Relaxed structures from a DFT study of the aqueous cleavage of the Si-Si bond of SiH(OH)2-SiH3 (a cluster model of silicon) by F⁻; 3 further explicit waters

They can include metastable forms and fragments. Learned potentials proposed many of the starting structures.

The reactants' complex (1 F, 12 H, 5 O and 2 Si atoms, charge -1, singlet), relaxed in B3LYP-D4 in a continuum of water:
20
pbc="F F F"
O 1.582 -1.119 0.972
Si 1.308 -1.467 -0.616
O 1.369 -0.151 -1.597
Si -0.738 -2.614 -0.865
F -0.245 1.763 -1.26
O 1.151 2.802 0.683
O -2.109 1.031 0.394
O 0.028 0.722 2.146
H 0.973 -0.474 1.434
H 2.435 -2.341 -1.028
H 0.698 0.598 -1.479
H -0.73 -3.885 -0.088
H -0.986 -2.961 -2.293
H -1.899 -1.81 -0.392
H 0.487 1.518 1.787
H 0.813 3.688 0.881
H -1.441 1.293 -0.301
H -2.491 0.199 0.078
H -0.82 0.724 1.64
H 0.616 2.484 -0.097

The products' complex (1 F, 12 H, 5 O and 2 Si atoms, charge -1, singlet), relaxed in B3LYP-D4 in a continuum of water:
20
pbc="F F F"
O -0.995 0.805 0.73
Si -2.044 -0.158 0.046
O -1.633 -0.745 -1.435
Si 1.654 -1.782 0.488
F -3.47 0.635 -0.195
O 0.198 0.696 -2.84
O 0.899 2.019 -0.579
O -0.211 0.583 3.246
H 2.022 -0.714 1.449
H -2.457 -1.325 0.854
H 1.743 1.707 -0.221
H 2.681 -2.854 0.542
H 1.603 -1.228 -0.884
H 0.337 -2.353 0.854
H -0.212 1.332 -3.446
H 0.534 1.242 -2.079
H -0.987 -0.226 -1.983
H 0.185 1.547 -0.037
H -0.511 0.649 2.291
H 0.663 0.17 3.198

An intermediate (1 F, 12 H, 5 O and 2 Si atoms, charge -1, singlet), relaxed in B3LYP-D4 in a continuum of water:
20
pbc="F F F"
O -0.147 1.395 -1.121
Si -0.269 1.587 0.576
O -1.839 0.715 0.68
Si 0.77 0.004 1.984
F 1.293 2.42 0.528
O -1.898 -1.751 -0.375
O 1.99 -0.1 -1.928
O 0.723 -2.474 -1.044
H -0.894 0.9 -1.487
H -0.89 2.859 1.052
H -2.604 1.245 0.411
H 2.109 -0.411 1.473
H 0.002 -1.249 2.24
H 1.025 0.608 3.328
H -2.442 -1.7 -1.175
H -1.915 -0.829 0.008
H 2.732 0.114 -1.343
H 1.263 0.509 -1.645
H 1.181 -1.66 -1.345
H -0.19 -2.183 -0.818

An intermediate (1 F, 12 H, 5 O and 2 Si atoms, charge -1, singlet), relaxed in B3LYP-D4 in a continuum of water:
20
pbc="F F F"
O -0.991 -1.242 -0.539
Si 0.06 -2.236 0.206
O 0.782 -1.591 1.505
Si -2.318 1.088 1.209
F 1.176 -2.578 -0.926
O 1.345 0.987 1.438
O 0.004 0.349 -2.572
O 2.166 1.248 -1.154
H -1.488 -0.509 0.024
H -0.513 -3.532 0.587
H 1.016 -0.612 1.507
H -1.24 2.043 1.734
H -3.279 2.158 0.708
H -2.987 0.819 2.551
H 1.642 1.126 0.502
H 0.47 1.415 1.492
H -0.391 -0.27 -1.914
H 0.226 -0.203 -3.337
H 2.897 0.63 -1.302
H 1.425 0.909 -1.717
